Relaxed structures: P42/mnm V8N(100) on R-3m Ba2NF(10-14)

4 cells of V8N(100) on 3 of Ba2NF(10-14), with [01-1] along [3-2-1-1]; the film is strained by −2.3% and −4.5% in the plane and +3.9% along its normal. The learned potential PET-MAD placed the film on the substrate, for up to three pairs of terminations. DFT then relaxed up to 6 Å on each side of the interface, with the rest of the substrate held and the rest of the film rigid, and the same atoms of each slab alone.

The interface (48 Ba, 24 F, 36 N and 96 V atoms), relaxed in r2SCAN+rVV10:
204
Lattice="3.9768 8.0153 0 -7.9535 8.0153 0 0 0 48" pbc="T T F"
Ba 0.005 0.511 6.672
Ba -3.972 8.527 6.672
Ba 0.005 8.527 6.672
Ba -3.983 4.147 6.898
Ba -0.006 4.147 6.898
F -5.952 6.34 6.859
F -1.975 6.34 6.859
F 2.002 6.34 6.859
Ba -3.983 12.162 6.898
N -1.984 2.205 7.02
N -5.961 10.22 7.02
N -1.984 10.22 7.02
F 0.005 0.23 9.467
F -3.972 8.245 9.467
F 0.005 8.245 9.467
Ba -1.993 2.364 9.562
N -3.977 4.272 9.582
N 0 4.272 9.582
Ba -5.97 10.379 9.562
Ba -1.993 10.38 9.562
N -3.977 12.288 9.582
Ba -5.967 6.12 9.686
Ba -1.99 6.12 9.686
Ba 1.987 6.12 9.686
Ba -3.977 4.276 12.385
Ba 0 4.276 12.385
Ba -3.977 12.292 12.385
Ba 0 0.039 12.546
F -1.988 2.158 12.465
N -5.965 6.165 12.465
N -1.988 6.165 12.465
N 1.988 6.165 12.465
Ba -3.977 8.054 12.546
Ba 0 8.054 12.546
F -5.965 10.173 12.465
F -1.988 10.173 12.465
Ba -5.965 6.249 15.208
Ba -1.988 6.249 15.208
Ba 1.988 6.249 15.208
N 0 0.123 15.288
F -3.977 4.131 15.288
F 0 4.131 15.288
N -3.977 8.138 15.288
N 0 8.138 15.288
F -3.977 12.146 15.288
Ba -1.988 2.012 15.368
Ba -5.965 10.027 15.368
Ba -1.988 10.027 15.368
Ba 0 0.207 18.031
Ba -3.977 8.222 18.031
Ba 0 8.222 18.031
N -1.988 2.096 18.111
F -5.965 6.104 18.111
F -1.988 6.104 18.111
F 1.988 6.104 18.111
N -5.965 10.111 18.111
N -1.988 10.111 18.111
Ba 0 3.985 18.191
Ba -3.977 12 18.191
Ba 0 12 18.191
F 0 0.061 20.934
Ba -1.988 2.18 20.853
N -3.977 4.069 20.934
N 0 4.069 20.934
F -3.977 8.077 20.934
F 0 8.077 20.934
Ba -5.965 10.195 20.853
Ba -1.988 10.195 20.853
N -3.977 12.084 20.934
Ba -1.988 5.958 21.014
Ba 1.988 5.958 21.014
Ba -1.988 13.973 21.014
Ba -3.971 4.102 23.641
Ba 0.06 4.148 23.582
N -2.063 6.104 23.741
N -5.975 6.188 23.744
Ba -3.984 7.88 23.716
F 1.842 9.906 23.651
Ba -3.927 12.203 23.68
N 1.982 6.109 23.81
F -5.967 10.047 23.769
F -1.997 9.995 23.831
Ba -4.022 15.929 24.002
Ba -0.051 7.834 24.092
F -0.405 3.238 25.949
F -3.987 11.711 26.231
F -0.139 11.654 26.219
Ba -1.888 5.384 26.654
Ba -6.179 10.027 26.702
Ba -5.872 5.922 26.913
Ba 2.193 5.919 26.867
Ba 1.733 9.621 27.029
Ba -2.016 9.926 26.951
N -0.305 7.591 27.173
N -3.911 15.955 27.187
N -4.261 7.578 28.523
V -0.485 7.306 28.928
V -7.789 8.084 28.98
V 1.073 4.992 29.596
V -3.027 8.981 29.611
V -4.926 11.068 29.606
V -3.166 6.618 29.746
V -5.34 8.593 29.73
V 0.663 2.583 29.862
V -3.586 4.192 29.916
V -1.184 4.72 29.883
V -5.61 6.193 29.929
V -1.604 2.192 30.006
V 1.848 7.684 30.107
V -0.162 9.739 30.125
V -2.148 11.735 30.1
V -4.137 13.736 30.116
N 0.048 7.946 30.838
N 2.039 5.927 30.939
N -1.96 9.935 30.881
N -3.932 11.946 30.922
V 0.295 6.278 31.875
V -4.165 7.709 31.941
V -1.601 8.242 31.898
V -0.176 3.696 32.004
V -2.185 5.71 32
V -6.616 7.273 32.025
V -6.107 9.732 31.987
V -3.608 10.266 31.984
V -5.628 12.256 31.99
V -0.563 1.198 32.053
V -2.557 3.26 32.125
V -4.586 5.278 32.096
V 1.027 8.883 32.329
V -0.988 10.871 32.313
V -2.991 12.89 32.343
V 2.921 6.821 32.406
V -2.97 6.879 34.041
V -4.964 8.876 34.04
V 1.006 2.876 34.057
V -0.984 4.889 34.051
V -0.606 7.28 34.222
V 1.376 5.264 34.278
V -2.599 9.257 34.26
V -4.582 11.261 34.273
V -1.623 2.256 34.405
V -3.604 4.26 34.393
V -5.589 6.26 34.392
V 1.808 7.717 34.385
V -7.578 8.269 34.377
V -0.185 9.713 34.362
V -2.156 11.712 34.38
V -4.144 13.709 34.398
N 0.058 1.931 35.416
N -1.93 3.935 35.416
N -3.918 5.939 35.416
N -5.907 7.942 35.416
V -0.251 3.615 36.447
V -2.24 5.619 36.447
V -4.228 7.623 36.447
V -6.216 9.626 36.447
V 0.291 6.176 36.456
V -1.697 8.18 36.456
V -3.686 10.183 36.456
V -5.674 12.187 36.456
V 2.721 6.619 36.561
V 0.733 8.623 36.561
V -1.256 10.627 36.561
V -3.244 12.631 36.561
V -0.876 0.989 36.789
V -2.864 2.993 36.789
V -4.852 4.997 36.789
V -6.841 7.001 36.789
V 1.141 5.027 38.516
V -0.848 7.03 38.516
V -2.836 9.034 38.516
V -4.824 11.038 38.516
V 0.732 2.611 38.728
V -1.257 4.615 38.728
V -3.245 6.619 38.728
V -5.233 8.622 38.728
V -1.714 2.143 38.823
V -3.703 4.147 38.823
V -5.691 6.151 38.823
V -7.68 8.154 38.823
V 1.739 7.618 38.868
V -0.249 9.622 38.868
V -2.237 11.625 38.868
V -4.226 13.629 38.868
N 2.092 5.976 39.969
N 0.104 7.98 39.969
N -1.885 9.983 39.969
N -3.873 11.987 39.969
V 0.271 6.154 40.714
V -1.717 8.158 40.714
V -3.705 10.161 40.714
V -5.694 12.165 40.714
V -0.666 1.193 40.904
V -2.654 3.196 40.904
V -0.219 3.657 40.863
V -4.643 5.2 40.904
V -2.208 5.66 40.863
V -6.631 7.204 40.904
V -4.196 7.664 40.863
V -6.184 9.668 40.863
V 3.017 6.904 41.331
V 1.028 8.908 41.331
V -0.96 10.912 41.331
V -2.948 12.915 41.331

The strained slab of P42/mnm V8N(100) alone (12 N and 96 V atoms), relaxed in r2SCAN+rVV10:
108
Lattice="3.9768 8.0153 0 -7.9535 8.0153 0 0 0 25.6" pbc="T T F"
V 1.061 4.964 6.875
V -0.927 6.968 6.875
V -2.915 8.972 6.875
V -4.904 10.975 6.875
V -1.651 2.189 7.323
V 0.725 2.609 7.297
V -3.639 4.193 7.323
V -1.264 4.613 7.297
V -5.628 6.197 7.323
V -3.252 6.617 7.297
V -7.616 8.201 7.323
V -5.24 8.621 7.297
V 1.863 7.735 7.5
V -0.125 9.739 7.5
V -2.114 11.743 7.5
V -4.102 13.747 7.5
N 1.998 5.881 8.216
N 0.01 7.885 8.216
N -1.979 9.889 8.216
N -3.967 11.893 8.216
V 0.323 6.207 9.307
V -1.665 8.211 9.307
V -3.653 10.215 9.307
V -5.642 12.219 9.307
V -0.187 3.683 9.402
V -2.175 5.687 9.403
V -4.163 7.691 9.403
V -6.152 9.694 9.402
V -0.617 1.232 9.515
V -2.605 3.236 9.515
V -4.593 5.239 9.515
V -6.582 7.243 9.515
V 2.94 6.819 9.682
V 0.952 8.823 9.683
V -1.037 10.827 9.683
V -3.025 12.831 9.682
V 0.987 2.845 11.438
V -1.001 4.848 11.438
V -2.99 6.852 11.438
V -4.978 8.856 11.438
V 1.365 5.233 11.639
V -0.624 7.237 11.639
V -2.612 9.241 11.639
V -4.6 11.245 11.639
V 1.786 7.673 11.746
V -0.202 9.677 11.746
V -2.19 11.681 11.746
V -4.179 13.685 11.746
V -1.647 2.214 11.794
V -3.636 4.217 11.794
V -5.624 6.221 11.794
V -7.612 8.225 11.794
N 0.038 1.901 12.803
N -1.95 3.904 12.803
N -3.939 5.908 12.803
N -5.927 7.912 12.803
V -0.271 3.584 13.835
V -2.26 5.588 13.835
V 0.271 6.145 13.843
V -4.248 7.592 13.835
V -1.717 8.149 13.843
V -6.236 9.596 13.835
V -3.706 10.153 13.843
V -5.694 12.157 13.843
V 2.701 6.589 13.948
V 0.713 8.593 13.948
V -1.276 10.597 13.948
V -3.264 12.6 13.948
V -0.895 0.959 14.176
V -2.884 2.963 14.176
V -4.872 4.966 14.176
V -6.861 6.97 14.176
V 1.121 4.996 15.903
V -0.868 7 15.903
V -2.856 9.004 15.903
V -4.844 11.008 15.903
V 0.712 2.58 16.115
V -1.277 4.584 16.115
V -3.265 6.588 16.115
V -5.253 8.592 16.115
V -1.734 2.112 16.21
V -3.723 4.116 16.21
V -5.711 6.12 16.21
V -7.7 8.124 16.21
V 1.719 7.587 16.255
V -0.269 9.591 16.255
V -2.257 11.595 16.255
V -4.246 13.599 16.255
N 2.072 5.945 17.356
N 0.084 7.949 17.356
N -1.905 9.953 17.356
N -3.893 11.957 17.356
V 0.251 6.123 18.102
V -1.737 8.127 18.102
V -3.725 10.131 18.102
V -5.714 12.135 18.102
V -0.686 1.162 18.291
V -2.674 3.166 18.291
V -0.239 3.626 18.251
V -4.663 5.17 18.291
V -2.228 5.63 18.251
V -6.651 7.173 18.291
V -4.216 7.634 18.251
V -6.204 9.637 18.251
V 2.997 6.873 18.718
V 1.008 8.877 18.718
V -0.98 10.881 18.718
V -2.968 12.885 18.718

The interface (48 Ba, 24 F, 36 N and 96 V atoms), relaxed in r2SCAN+rVV10:
204
Lattice="3.9768 8.0153 0 -7.9535 8.0153 0 0 0 50.4" pbc="T T F"
Ba 0.005 0.511 7.537
Ba -3.972 8.527 7.537
Ba 0.005 8.527 7.537
F -5.952 6.34 7.725
F -1.975 6.34 7.725
F 2.002 6.34 7.725
Ba -3.983 4.147 7.763
Ba -0.006 4.147 7.763
Ba -3.983 12.162 7.763
N -1.984 2.205 7.885
N -5.961 10.22 7.885
N -1.984 10.22 7.885
F 0.005 0.23 10.332
F -3.972 8.245 10.332
F 0.005 8.245 10.332
Ba -1.993 2.364 10.427
N -3.977 4.272 10.448
N 0 4.272 10.448
Ba -5.97 10.379 10.427
Ba -1.993 10.38 10.427
N -3.977 12.288 10.448
Ba -5.967 6.12 10.551
Ba -1.99 6.12 10.551
Ba 1.987 6.12 10.551
F -1.988 2.158 13.331
Ba -3.977 4.276 13.25
Ba 0 4.276 13.25
N -5.965 6.165 13.331
N -1.988 6.165 13.331
N 1.988 6.165 13.331
F -5.965 10.173 13.331
F -1.988 10.173 13.331
Ba -3.977 12.292 13.25
Ba 0 0.039 13.411
Ba -3.977 8.054 13.411
Ba 0 8.054 13.411
Ba -5.965 6.249 16.073
Ba -1.988 6.249 16.073
Ba 1.988 6.249 16.073
N 0 0.123 16.154
Ba -1.988 2.012 16.234
F -3.977 4.131 16.154
F 0 4.131 16.154
N -3.977 8.138 16.154
N 0 8.138 16.154
Ba -5.965 10.027 16.234
Ba -1.988 10.027 16.234
F -3.977 12.146 16.154
Ba 0 0.207 18.896
Ba -3.977 8.222 18.896
Ba 0 8.222 18.896
N -1.988 2.096 18.976
F -5.965 6.104 18.976
F -1.988 6.104 18.976
F 1.988 6.104 18.976
N -5.965 10.111 18.976
N -1.988 10.111 18.976
Ba 0 3.985 19.057
Ba -3.977 12 19.057
Ba 0 12 19.057
Ba -1.988 2.18 21.719
Ba -5.965 10.195 21.719
Ba -1.988 10.195 21.719
F 0 0.061 21.799
N -3.977 4.069 21.799
N 0 4.069 21.799
F -3.977 8.077 21.799
F 0 8.077 21.799
N -3.977 12.084 21.799
Ba -1.988 5.958 21.879
Ba 1.988 5.958 21.879
Ba -1.988 13.973 21.879
N 2.087 5.992 24.434
F -1.982 9.939 24.39
Ba 0.086 4.204 24.499
Ba -3.988 12.123 24.536
F -1.959 2.031 24.645
Ba -4.037 4.112 24.574
N -2.165 6.065 24.651
Ba -3.954 7.914 24.665
Ba 0.007 7.96 24.736
N -5.904 6.131 24.764
F -6.012 10.042 24.787
Ba 3.864 7.812 24.907
F 0.125 3.972 27.126
F -3.536 11.323 27.088
Ba -1.768 6.006 27.304
N -0.074 8.044 27.266
Ba 1.893 9.985 27.421
Ba -2.188 13.842 27.45
Ba -5.899 10.212 27.551
N 3.924 8.054 27.828
F -0.266 11.758 27.766
Ba 1.563 6.369 28.424
Ba -1.903 9.575 28.513
N -4.283 7.803 28.739
V -7.866 8.175 29.604
V -3.828 4.061 29.852
V -3.699 6.575 30.085
V -5.486 8.397 30.059
V -1.873 4.502 30.25
V 0.211 2.552 30.327
V 1.769 9.824 30.389
V -2.18 13.851 30.392
V 1.927 3.891 31.715
V -0.112 5.794 31.685
V -2.033 7.827 31.726
V -3.991 9.896 31.748
V 2.307 6.302 31.932
V 0.327 8.263 32.049
V -1.616 10.32 31.951
V -3.61 12.351 32.076
V -3.235 14.826 32.144
V 2.781 8.716 32.162
V 0.741 10.763 32.212
V -1.217 12.786 32.187
V -4.696 7.28 32.319
V -6.666 9.304 32.281
V -0.741 3.217 32.391
V -2.741 5.245 32.382
N 1.07 3.042 33.22
N -0.944 5.03 33.225
N -2.922 7.047 33.214
N -4.893 9.057 33.2
V 0.763 4.728 34.2
V -1.218 6.731 34.205
V 1.262 7.229 34.21
V -3.206 8.728 34.218
V -0.737 9.237 34.226
V -5.187 10.738 34.215
V -2.712 11.247 34.228
V -4.709 13.255 34.212
V 3.671 7.663 34.354
V 1.68 9.658 34.393
V -0.314 11.684 34.37
V -2.302 13.696 34.385
V 0.126 2.064 34.612
V -1.889 4.077 34.625
V -3.878 6.098 34.611
V -5.857 8.105 34.588
V 2.09 6.079 36.304
V 0.101 8.082 36.304
V -1.887 10.086 36.304
V -3.875 12.09 36.304
V 1.711 3.689 36.541
V -0.277 5.693 36.541
V -2.265 7.697 36.541
V -4.254 9.701 36.541
V -0.722 3.247 36.656
V -2.711 5.25 36.656
V -4.699 7.254 36.656
V 2.711 8.703 36.664
V -6.688 9.258 36.656
V 0.723 10.707 36.664
V -1.265 12.71 36.664
V -3.254 14.714 36.664
N 3.021 7.018 37.695
N 1.032 9.022 37.695
N -0.956 11.025 37.695
N -2.945 13.029 37.695
V 0.777 4.757 38.727
V -1.211 6.761 38.727
V 1.331 7.324 38.701
V -3.2 8.764 38.727
V -0.657 9.328 38.701
V -5.188 10.768 38.727
V -2.646 11.332 38.701
V -4.634 13.335 38.701
V 0.337 2.307 38.858
V -1.651 4.311 38.858
V -3.64 6.314 38.858
V -5.628 8.318 38.858
V 3.941 7.942 39.095
V 1.953 9.946 39.095
V -0.035 11.95 39.095
V -2.024 13.953 39.095
V 1.904 3.884 40.776
V -0.084 5.887 40.776
V -2.073 7.891 40.776
V -4.061 9.895 40.776
V 2.322 6.303 40.912
V 0.334 8.307 40.912
V -1.654 10.311 40.912
V -3.643 12.315 40.912
V 2.781 8.774 41.147
V 0.792 10.778 41.147
V -1.196 12.781 41.147
V -3.184 14.785 41.147
V -0.608 3.362 41.153
V -2.596 5.366 41.153
V -4.585 7.37 41.153
V -6.573 9.374 41.153
N 0.935 2.908 42.306
N -1.054 4.911 42.306
N -3.042 6.915 42.306
N -5.03 8.919 42.306
V 0.833 4.8 42.861
V -1.156 6.804 42.861
V 1.357 7.317 42.893
V -3.144 8.808 42.861
V -0.632 9.32 42.893
V -5.133 10.811 42.861
V -2.62 11.324 42.893
V -4.609 13.328 42.893

The strained slab of P42/mnm V8N(100) alone (12 N and 96 V atoms), relaxed in r2SCAN+rVV10:
108
Lattice="3.9768 8.0153 0 -7.9535 8.0153 0 0 0 25.92" pbc="T T F"
V 0.047 2.52 6.582
V -1.942 4.523 6.582
V -3.93 6.526 6.581
V -5.919 8.531 6.582
V 1.988 9.899 6.619
V -0.001 11.903 6.62
V -1.988 13.907 6.619
V -3.976 15.912 6.619
V -0.057 5.847 8.122
V -2.046 7.851 8.122
V -4.034 9.855 8.122
V -6.023 11.859 8.122
V 2.337 6.294 8.409
V 0.349 8.297 8.41
V -1.64 10.301 8.41
V -3.628 12.305 8.41
V 2.764 8.762 8.638
V 0.776 10.765 8.638
V -1.212 12.769 8.638
V -3.201 14.773 8.638
V -0.74 3.253 8.742
V -2.728 5.257 8.742
V -4.717 7.261 8.742
V -6.705 9.265 8.742
N 1.058 3.05 9.607
N -0.93 5.054 9.607
N -2.918 7.058 9.607
N -4.907 9.062 9.607
V 0.78 4.745 10.601
V -1.208 6.749 10.6
V 1.255 7.25 10.629
V -3.196 8.752 10.6
V -0.733 9.254 10.629
V -5.185 10.756 10.601
V -2.722 11.258 10.629
V -4.71 13.262 10.629
V 3.668 7.691 10.799
V 1.679 9.694 10.799
V -0.309 11.698 10.799
V -2.298 13.702 10.799
V 0.123 2.102 11.015
V -1.866 4.105 11.015
V -3.854 6.109 11.015
V -5.842 8.113 11.015
V 2.09 6.097 12.716
V 0.101 8.1 12.716
V -1.887 10.104 12.716
V -3.876 12.108 12.716
V 1.711 3.707 12.953
V -0.277 5.711 12.953
V -2.265 7.715 12.953
V -4.254 9.719 12.953
V -0.723 3.264 13.068
V -2.711 5.268 13.068
V -4.699 7.272 13.068
V 2.711 8.721 13.076
V -6.688 9.276 13.068
V 0.723 10.725 13.076
V -1.266 12.728 13.076
V -3.254 14.732 13.076
N 3.02 7.036 14.107
N 1.032 9.04 14.107
N -0.956 11.043 14.107
N -2.945 13.047 14.107
V 0.777 4.775 15.138
V -1.212 6.779 15.138
V 1.331 7.342 15.113
V -3.2 8.782 15.138
V -0.657 9.346 15.113
V -5.188 10.786 15.138
V -2.646 11.35 15.113
V -4.634 13.353 15.113
V 0.337 2.325 15.27
V -1.651 4.329 15.27
V -3.64 6.332 15.27
V -5.628 8.336 15.27
V 3.941 7.96 15.507
V 1.953 9.964 15.507
V -0.036 11.967 15.507
V -2.024 13.971 15.507
V 1.904 3.902 17.188
V -0.085 5.905 17.188
V -2.073 7.909 17.188
V -4.061 9.913 17.188
V 2.322 6.321 17.323
V 0.334 8.325 17.323
V -1.654 10.329 17.323
V -3.643 12.333 17.323
V -0.608 3.38 17.565
V -2.596 5.384 17.565
V -4.585 7.388 17.565
V 2.78 8.792 17.558
V -6.573 9.392 17.565
V 0.792 10.796 17.558
V -1.196 12.799 17.558
V -3.185 14.803 17.558
N 0.935 2.926 18.718
N -1.054 4.929 18.718
N -3.042 6.933 18.718
N -5.031 8.937 18.718
V 0.832 4.818 19.272
V -1.156 6.822 19.272
V 1.356 7.335 19.305
V -3.144 8.826 19.272
V -0.632 9.338 19.305
V -5.133 10.829 19.272
V -2.62 11.342 19.305
V -4.609 13.346 19.305

The interface (48 Ba, 24 F, 36 N and 96 V atoms), relaxed in r2SCAN+rVV10:
204
Lattice="3.9768 8.0153 0 -7.9535 8.0153 0 0 0 50.4" pbc="T T F"
Ba 0.005 0.511 7.471
Ba -3.972 8.527 7.471
Ba 0.005 8.527 7.471
Ba -3.983 4.147 7.697
Ba -0.006 4.147 7.697
F -5.952 6.34 7.659
F -1.975 6.34 7.659
F 2.002 6.34 7.659
Ba -3.983 12.162 7.697
N -1.984 2.205 7.819
N -5.961 10.22 7.819
N -1.984 10.22 7.819
F 0.005 0.23 10.266
F -3.972 8.245 10.266
F 0.005 8.245 10.266
Ba -1.993 2.364 10.361
N -3.977 4.272 10.382
N 0 4.272 10.382
Ba -5.97 10.379 10.361
Ba -1.993 10.38 10.361
N -3.977 12.288 10.382
Ba -5.967 6.12 10.485
Ba -1.99 6.12 10.485
Ba 1.987 6.12 10.485
Ba -3.977 4.276 13.184
Ba 0 4.276 13.184
Ba -3.977 12.292 13.184
Ba 0 0.039 13.345
F -1.988 2.158 13.265
N -5.965 6.165 13.265
N -1.988 6.165 13.265
N 1.988 6.165 13.265
Ba -3.977 8.054 13.345
Ba 0 8.054 13.345
F -5.965 10.173 13.265
F -1.988 10.173 13.265
Ba -5.965 6.249 16.007
Ba -1.988 6.249 16.007
Ba 1.988 6.249 16.007
N 0 0.123 16.088
F -3.977 4.131 16.088
F 0 4.131 16.088
N -3.977 8.138 16.088
N 0 8.138 16.088
F -3.977 12.146 16.088
Ba -1.988 2.012 16.168
Ba -5.965 10.027 16.168
Ba -1.988 10.027 16.168
Ba 0 0.207 18.83
Ba -3.977 8.222 18.83
Ba 0 8.222 18.83
N -1.988 2.096 18.91
F -5.965 6.104 18.91
F -1.988 6.104 18.91
F 1.988 6.104 18.91
N -5.965 10.111 18.91
N -1.988 10.111 18.91
Ba 0 3.985 18.991
Ba -3.977 12 18.991
Ba 0 12 18.991
F 0 0.061 21.733
Ba -1.988 2.18 21.653
N -3.977 4.069 21.733
N 0 4.069 21.733
F -3.977 8.077 21.733
F 0 8.077 21.733
Ba -5.965 10.195 21.653
Ba -1.988 10.195 21.653
N -3.977 12.084 21.733
Ba -1.988 5.958 21.813
Ba 1.988 5.958 21.813
Ba -1.988 13.973 21.813
F 1.934 9.972 24.323
N -5.878 6.012 24.384
Ba -4.009 4.1 24.502
Ba -0.072 4.141 24.508
Ba -0.062 7.968 24.544
Ba -3.911 12.271 24.453
N 1.769 6.155 24.572
F -5.938 10.09 24.643
Ba 3.909 8.001 24.707
F -2.089 10.082 24.724
N -1.996 6.151 24.793
Ba -4.136 7.812 24.892
F 0.312 11.336 27.102
F -4.113 12.336 27.076
N -0.094 0.263 27.246
F -0.185 3.875 27.235
Ba 1.942 6.153 27.259
Ba -2.241 5.772 27.417
Ba -6.117 10.074 27.367
Ba -2.277 10.399 27.528
N -3.978 8.015 27.956
Ba -6.489 6.586 28.46
Ba -1.735 1.872 28.583
N -0.19 7.411 28.952
V -3.75 8.075 29.724
V -1.015 8.605 30.117
V -1.599 6.199 30.234
V 0.428 4.17 30.272
V 0.965 6.65 30.272
V -5.559 10.167 30.339
V -2.938 10.605 30.391
V -4.946 12.603 30.359
N -1.506 4.273 30.711
N -3.498 6.306 30.686
N -5.514 8.236 30.695
N 0.451 2.258 30.753
V -3.096 4.701 31.872
V -5.024 6.735 31.871
V 2.316 8.185 31.923
V -7.104 8.708 31.936
V 0.292 10.188 31.902
V -1.691 12.226 31.888
V -3.676 14.201 31.876
V -1.116 2.72 31.964
V -0.133 7.68 32.241
V -0.568 5.241 32.314
V 1.842 5.622 32.312
V -2.534 7.229 32.27
V -4.558 9.192 32.301
V -2.144 9.649 32.277
V -4.123 11.642 32.309
V 1.408 3.206 32.36
V 3.428 7.259 34.032
V 1.424 9.277 34.038
V -0.568 11.284 34.02
V -2.549 13.282 34.025
V -2.185 3.642 34.243
V -4.15 5.655 34.212
V -6.142 7.642 34.228
V -0.197 1.624 34.26
V 0.233 4.066 34.409
V -1.727 6.072 34.395
V -3.724 8.071 34.366
V -5.735 10.077 34.414
V 0.782 6.634 34.478
V -1.207 8.636 34.457
V -3.206 10.624 34.488
V -5.197 12.631 34.51
N 2.5 6.351 35.443
N 0.506 8.354 35.439
N -1.476 10.356 35.434
N -3.461 12.359 35.438
V -1.253 2.575 36.469
V -3.242 4.579 36.469
V -5.23 6.582 36.469
V 2.181 8.029 36.46
V -7.218 8.586 36.469
V 0.193 10.033 36.46
V -1.796 12.037 36.46
V -3.784 14.041 36.46
V 1.183 3.016 36.585
V -0.805 5.02 36.585
V -2.793 7.024 36.585
V -4.782 9.028 36.585
V 1.563 5.404 36.82
V -0.425 7.408 36.82
V -2.413 9.412 36.82
V -4.402 11.416 36.82
V -0.402 1.411 38.512
V -2.39 3.414 38.512
V -4.379 5.418 38.512
V -6.367 7.422 38.512
V 3.15 7.007 38.732
V 1.162 9.011 38.732
V -0.826 11.014 38.732
V -2.815 13.018 38.732
V 0.201 4.022 38.885
V -1.787 6.026 38.885
V 0.711 6.546 38.909
V -3.776 8.03 38.885
V -1.277 8.55 38.909
V -5.764 10.034 38.885
V -3.266 10.553 38.909
V -5.254 12.557 38.909
N 0.536 2.377 39.933
N -1.452 4.381 39.933
N -3.441 6.384 39.933
N -5.429 8.388 39.933
V -1.262 2.573 40.815
V -3.25 4.577 40.815
V -5.239 6.581 40.815
V -7.227 8.585 40.815
V 2.251 8.064 40.858
V 0.263 10.068 40.858
V -1.725 12.072 40.858
V -3.714 14.076 40.858
V 1.787 5.612 41.092
V -0.201 7.616 41.092
V -2.189 9.62 41.092
V -4.178 11.624 41.092
V 1.369 3.18 41.43
V -0.619 5.184 41.43
V -2.608 7.188 41.43
V -4.596 9.192 41.43
V -0.463 1.716 42.918
V -2.451 3.719 42.918
V -4.439 5.723 42.918
V 3.431 7.079 42.893
V -6.428 7.727 42.918
V 1.443 9.083 42.893
V -0.546 11.087 42.893
V -2.534 13.091 42.893

The strained slab of P42/mnm V8N(100) alone (12 N and 96 V atoms), relaxed in r2SCAN+rVV10:
108
Lattice="3.9768 8.0153 0 -7.9535 8.0153 0 0 0 25.92" pbc="T T F"
V 0.269 4.218 6.626
V -1.719 6.221 6.626
V 0.769 6.702 6.629
V -3.708 8.225 6.626
V -1.219 8.706 6.629
V -5.696 10.229 6.626
V -3.207 10.709 6.629
V -5.196 12.713 6.629
N 0.372 2.333 7.188
N -1.616 4.337 7.188
N -3.605 6.34 7.188
N -5.593 8.344 7.188
V -1.198 2.764 8.327
V -3.186 4.768 8.327
V -5.175 6.772 8.327
V 2.226 8.226 8.318
V -7.163 8.776 8.327
V 0.237 10.23 8.319
V -1.751 12.234 8.319
V -3.74 14.238 8.318
V 1.751 5.716 8.602
V -0.237 7.72 8.602
V -2.226 9.724 8.602
V -4.214 11.728 8.602
V 1.346 3.308 8.731
V -0.642 5.312 8.731
V -2.631 7.316 8.731
V -4.619 9.319 8.731
V 3.357 7.335 10.408
V 1.368 9.339 10.408
V -0.62 11.342 10.408
V -2.609 13.346 10.408
V -0.248 1.707 10.646
V -2.236 3.711 10.646
V -4.224 5.715 10.646
V -6.213 7.719 10.646
V 0.185 4.147 10.791
V -1.803 6.151 10.791
V 0.736 6.712 10.844
V -3.791 8.155 10.791
V -1.252 8.716 10.844
V -5.78 10.158 10.791
V -3.24 10.72 10.844
V -5.229 12.723 10.844
N 2.439 6.417 11.822
N 0.45 8.42 11.822
N -1.538 10.424 11.822
N -3.527 12.428 11.822
V 2.122 8.098 12.842
V 0.134 10.101 12.842
V -1.854 12.105 12.842
V -3.843 14.109 12.842
V -1.312 2.643 12.851
V -3.3 4.647 12.851
V -5.289 6.651 12.851
V -7.277 8.654 12.851
V 1.125 3.084 12.968
V -0.864 5.088 12.968
V -2.852 7.092 12.968
V -4.84 9.096 12.968
V 1.505 5.473 13.203
V -0.484 7.476 13.203
V -2.472 9.48 13.203
V -4.46 11.484 13.203
V -0.461 1.479 14.894
V -2.449 3.483 14.894
V -4.437 5.487 14.894
V -6.426 7.49 14.894
V 3.092 7.075 15.115
V 1.103 9.079 15.115
V -0.885 11.083 15.115
V -2.874 13.086 15.115
V 0.142 4.091 15.268
V -1.846 6.095 15.268
V 0.652 6.614 15.292
V -3.834 8.098 15.268
V -1.336 8.618 15.292
V -5.823 10.102 15.268
V -3.324 10.622 15.292
V -5.313 12.626 15.292
N 0.477 2.445 16.315
N -1.511 4.449 16.315
N -3.499 6.453 16.315
N -5.488 8.457 16.315
V -1.321 2.642 17.197
V -3.309 4.645 17.197
V -5.297 6.649 17.197
V 2.192 8.133 17.241
V -7.286 8.653 17.197
V 0.204 10.136 17.241
V -1.784 12.14 17.241
V -3.773 14.144 17.241
V 1.729 5.68 17.475
V -0.26 7.684 17.475
V -2.248 9.688 17.475
V -4.236 11.692 17.475
V 1.31 3.248 17.812
V -0.678 5.252 17.812
V -2.666 7.256 17.812
V -4.655 9.26 17.812
V -0.521 1.784 19.301
V -2.51 3.788 19.301
V -4.498 5.792 19.301
V 3.373 7.147 19.275
V -6.487 7.795 19.301
V 1.384 9.151 19.275
V -0.604 11.155 19.275
V -2.593 13.159 19.275
